Relaxed structures from a DFT study of these cases:
- rock-salt MgO with 4 Sr for Mg in 16 formula units; one quasi-random cell, stress-free
- rock-salt SrO; stress-free

They can include metastable forms, forms that only their symmetry keeps from distorting, and reference structures, such as a clean host or a free molecule. Many lattices were held, and may come from another functional. Learned potentials proposed many of the starting structures, and made any amorphous part.

A crystal, started in the rock salt structure (12 Mg, 16 O and 4 Sr atoms), loosely relaxed in PBEsol with the lattice free:
32
Lattice="4.4435 4.4471 4.5556 4.4467 4.4461 -4.5578 -4.488 4.4905 -4.5547" pbc="T T T"
O 0.141 8.933 -6.8
Mg -0.103 6.732 -6.748
O 2.323 6.854 -6.663
Mg -0.034 4.508 -4.571
O 2.191 4.488 -4.571
Mg -2.221 6.604 -4.593
O 0.008 6.672 -4.614
Mg 2.177 6.7 -4.573
Mg 0.065 8.871 -4.61
Sr 4.373 8.875 -4.578
Mg 2.17 11.094 -4.555
Mg -4.426 4.489 -4.541
O -2.249 4.599 -4.534
O 2.067 8.926 -4.537
O 4.241 11.313 -4.361
O -0.156 4.553 -2.461
Mg -0.059 6.726 -2.506
O 2.184 6.831 -2.461
Sr 2.237 4.427 -2.327
Mg -2.24 4.493 -2.299
O -2.224 6.554 -2.252
Mg 4.558 6.578 -2.291
Mg 2.177 8.913 -2.298
Sr 6.673 8.886 -2.263
O 0.12 8.872 -2.248
O 2.157 10.978 -2.24
O 4.263 8.878 -2.112
O 0.043 2.05 0.036
O 2.476 4.192 -0.012
O 4.613 6.641 0.021
Sr 2.235 6.739 -0.013
Mg 4.525 6.531 2.268

A crystal, started in the rock salt structure (Mg3SrO4), relaxed in PBEsol with the lattice free:
{"group": "Cm", "cell": {"a": 9.116, "b": 12.573, "c": 7.813, "beta": 125.65}, "sites": [["Mg", "2a", 0.0245, 0.5, 0.2416], ["Mg", "2a", 0.4868, 0.5, 0.2357], ["Mg", "4b", 0.0042, 0.2516, 0.2469], ["Mg", "4b", 0.1294, 0.1288, 0.0036], ["Mg", "4b", 0.1412, 0.372, 0.0152], ["Mg", "4b", 0.266, 0.2477, 0.7728], ["Mg", "4b", 0.3762, 0.3762, 0.4921], ["O", "2a", 0.0005, 0, 0.741], ["O", "2a", 0.0326, 0.5, 0.8059], ["O", "2a", 0.2111, 0, 0.2094], ["O", "2a", 0.2622, 0.5, 0.2546], ["O", "4b", 0.0112, 0.2425, 0.7723], ["O", "4b", 0.1037, 0.1386, 0.4878], ["O", "4b", 0.1364, 0.3703, 0.4757], ["O", "4b", 0.2429, 0.257, 0.2336], ["O", "4b", 0.3823, 0.3641, 0.0161], ["O", "4b", 0.3857, 0.1311, 0.0209], ["Sr", "2a", 0.252, 0, 0.7508], ["Sr", "2a", 0.2603, 0.5, 0.7531], ["Sr", "4b", 0.3781, 0.1298, 0.4955]]}

A crystal, started in the rock salt structure (12 Mg, 16 O and 4 Sr atoms), relaxed in r2SCAN+rVV10 with the lattice free:
32
Lattice="4.4351 4.4396 4.5435 4.431 4.4355 -4.5354 -4.4909 4.4913 -4.5394" pbc="T T T"
O 0.09 8.846 -6.821
Mg 2.139 8.905 -6.759
O 2.09 10.967 -6.827
O 2.198 6.841 -6.589
Mg -0.104 6.741 -6.542
O 4.179 11.305 -4.717
Mg -0.073 4.537 -4.498
O 2.164 4.499 -4.494
O -2.272 4.603 -4.541
Mg -2.269 6.6 -4.49
Mg 2.152 6.7 -4.492
O 2.023 8.931 -4.53
Sr 4.329 8.859 -4.475
Mg 2.121 11.082 -4.491
O -0.014 6.685 -4.446
Mg 0.036 8.849 -4.434
O -0.221 4.503 -2.413
O 2.388 6.871 -2.429
Sr 2.181 4.453 -2.252
Mg -0.204 6.717 -2.327
O 0.111 8.91 -2.272
O 2.161 11.001 -2.263
Mg 4.499 6.475 -2.231
Mg 2.177 8.94 -2.214
Sr 6.624 8.87 -2.19
O 4.248 9.078 -2.044
O 0.045 2.041 -0.034
O 2.466 4.174 0.041
O 4.581 6.635 0.018
Sr 2.199 6.731 0.034
Mg -0.017 8.926 0.003
Mg 4.517 6.55 2.314

A crystal, started in the rock salt structure (Mg3SrO4), relaxed in LDA with the lattice free:
{"group": "Cm", "cell": {"a": 9.007, "b": 12.434, "c": 7.726, "beta": 125.61}, "sites": [["Mg", "2a", 0.0237, 0.5, 0.2407], ["Mg", "2a", 0.486, 0.5, 0.2347], ["Mg", "4b", 0.0038, 0.2515, 0.2466], ["Mg", "4b", 0.1292, 0.1284, 0.0032], ["Mg", "4b", 0.1409, 0.3719, 0.0156], ["Mg", "4b", 0.2654, 0.2478, 0.7723], ["Mg", "4b", 0.3761, 0.3758, 0.4921], ["O", "2a", 0.002, 0, 0.7438], ["O", "2a", 0.0343, 0.5, 0.8093], ["O", "2a", 0.2116, 0, 0.2094], ["O", "2a", 0.2628, 0.5, 0.256], ["O", "4b", 0.0115, 0.2423, 0.7723], ["O", "4b", 0.103, 0.1389, 0.4872], ["O", "4b", 0.1367, 0.3699, 0.4753], ["O", "4b", 0.2431, 0.2568, 0.2335], ["O", "4b", 0.3826, 0.3642, 0.0163], ["O", "4b", 0.3862, 0.1311, 0.0208], ["Sr", "2a", 0.2517, 0, 0.7491], ["Sr", "2a", 0.2592, 0.5, 0.752], ["Sr", "4b", 0.3783, 0.1294, 0.4958]]}
